Relaxed surfaces of SrAu2Sn2 (P4/nmm)

Miller indices refer to the conventional cell with roughly a = 4.7 Å, c = 11.4 Å. A slab's termination, or an adsorbate's site, needn't be the most stable one. Unless it was free, the lattice is the bulk crystal's, which may come from another functional.

A (001) slab with Au2Sn4 beyond the crystal's formula (Au6Sn8Sr2), relaxed in r2SCAN:
16
Lattice="4.7226 0 0 0 4.7226 0 0 0 32.0689" pbc="T T F"
Sn 1.181 1.181 8.499
Sn 3.542 3.542 8.574
Au 3.542 1.181 10.377
Au 1.181 3.542 10.377
Sn 1.181 1.181 11.835
Sr 3.542 3.542 13.047
Au 1.181 1.181 14.509
Sn 3.542 1.181 16.034
Sn 1.181 3.542 16.034
Au 3.542 3.542 17.56
Sr 1.181 1.181 19.022
Sn 3.542 3.542 20.234
Au 3.542 1.181 21.692
Au 1.181 3.542 21.692
Sn 1.181 1.181 23.495
Sn 3.542 3.542 23.569

A (001) slab with Sn4 beyond the crystal's formula (Au4Sn8Sr2), relaxed in r2SCAN:
14
Lattice="4.7226 0 0 0 4.7226 0 0 0 29.7576" pbc="T T F"
Sn 1.181 1.181 7.333
Sn 3.542 1.181 9.245
Sn 1.181 3.542 9.245
Au 3.542 3.542 10.787
Sr 1.181 1.181 12.14
Sn 3.542 3.542 13.465
Au 3.542 1.181 14.879
Au 1.181 3.542 14.879
Sn 1.181 1.181 16.293
Sr 3.542 3.542 17.618
Au 1.181 1.181 18.971
Sn 3.542 1.181 20.512
Sn 1.181 3.542 20.512
Sn 3.542 3.542 22.424

A (001) slab with Au2Sn4 beyond the crystal's formula (Au10Sn12Sr4), relaxed in r2SCAN:
26
Lattice="6.6787 0 0 0 6.6787 0 0 0 29.7576" pbc="T T F"
Au 1.67 0 8.428
Sn 3.51 1.832 9.143
Sn 6.508 1.832 9.143
Sn 3.51 4.847 9.143
Sn 6.508 4.847 9.143
Au 5.009 0 10.795
Au 1.67 3.339 10.751
Sr 1.67 0 12.06
Sr 5.009 3.339 12.24
Sn 1.67 3.339 13.424
Sn 5.009 0 13.478
Au 0.032 1.67 14.879
Au 3.308 1.67 14.879
Au 0.032 5.009 14.879
Au 3.308 5.009 14.879
Sn 1.67 0 16.334
Sn 5.009 3.339 16.28
Sr 5.009 0 17.517
Sr 1.67 3.339 17.697
Au 1.67 0 19.007
Au 5.009 3.339 18.962
Sn 3.51 1.508 20.615
Sn 6.508 1.508 20.615
Sn 3.51 5.171 20.615
Sn 6.508 5.171 20.615
Au 1.67 3.339 21.33

A (001) slab with Au2Sn4 beyond the crystal's formula (Au10Sn12Sr4), relaxed in r2SCAN:
26
Lattice="6.6787 0 0 0 6.6787 0 0 0 29.5667" pbc="T T F"
Sn 2.31 3.99 8.307
Sn 4.369 6.028 8.307
Au 3.339 1.67 9.279
Au 0 5.009 9.31
Au 0 1.67 9.715
Sn 4.804 3.535 10.481
Sn 1.874 6.484 10.481
Sr 5.093 0.089 11.964
Sr 1.586 3.25 11.964
Au 4.909 3.384 13.2
Au 1.77 6.634 13.2
Sn 0 5.009 14.677
Sn 0 1.67 14.755
Sn 3.339 1.67 14.812
Sn 3.339 5.009 14.89
Au 1.569 3.384 16.367
Au 5.109 6.634 16.367
Sr 1.754 0.089 17.603
Sr 4.925 3.25 17.603
Sn 1.465 3.535 19.086
Sn 5.214 6.484 19.086
Au 3.339 1.67 19.851
Au 0 1.67 20.288
Au 3.339 5.009 20.257
Sn 5.649 3.99 21.26
Sn 1.03 6.028 21.26

A (001) slab with Sr beyond the crystal's formula (Au6Sn6Sr4), relaxed in r2SCAN:
16
Lattice="4.7226 0 0 0 4.7226 0 0 0 32.0689" pbc="T T F"
Sr 1.181 1.181 8.098
Sn 3.542 3.542 8.783
Au 3.542 1.181 10.374
Au 1.181 3.542 10.374
Sn 1.181 1.181 11.838
Sr 3.542 3.542 13.034
Au 1.181 1.181 14.507
Sn 3.542 1.181 16.034
Sn 1.181 3.542 16.034
Au 3.542 3.542 17.562
Sr 1.181 1.181 19.035
Sn 3.542 3.542 20.231
Au 3.542 1.181 21.695
Au 1.181 3.542 21.695
Sn 1.181 1.181 23.285
Sr 3.542 3.542 23.971

A (001) slab with Au4Sr3 beyond the crystal's formula (Au14Sn10Sr8), relaxed in r2SCAN:
32
Lattice="4.7226 0 0 0 9.4452 0 0 0 34.9287" pbc="T T F"
Sr 1.181 3.305 9.667
Sr 1.181 8.508 9.667
Sn 3.542 5.904 9.768
Au 3.542 1.183 10.473
Au 1.181 5.91 11.506
Au 3.542 4.033 11.88
Au 3.542 7.775 11.877
Au 1.181 1.197 12.125
Sn 1.181 3.627 13.244
Sn 1.181 8.205 13.231
Sr 3.542 1.182 14.497
Sr 3.542 5.911 14.611
Au 1.181 3.548 15.922
Au 1.181 8.267 15.905
Sn 1.181 1.18 17.453
Sn 3.542 3.543 17.476
Sn 1.181 5.911 17.47
Sn 3.542 8.257 17.459
Au 3.542 1.175 19.006
Au 3.542 5.901 19.024
Sr 1.181 8.257 20.317
Sr 1.181 3.54 20.432
Sn 3.542 1.096 21.685
Sn 3.542 5.963 21.698
Au 3.542 3.526 22.803
Au 1.181 0.69 23.049
Au 1.181 6.392 23.052
Au 3.542 8.258 23.423
Au 1.181 3.54 24.456
Sn 1.181 8.264 25.161
Sr 3.542 1.417 25.262
Sr 3.542 5.66 25.261
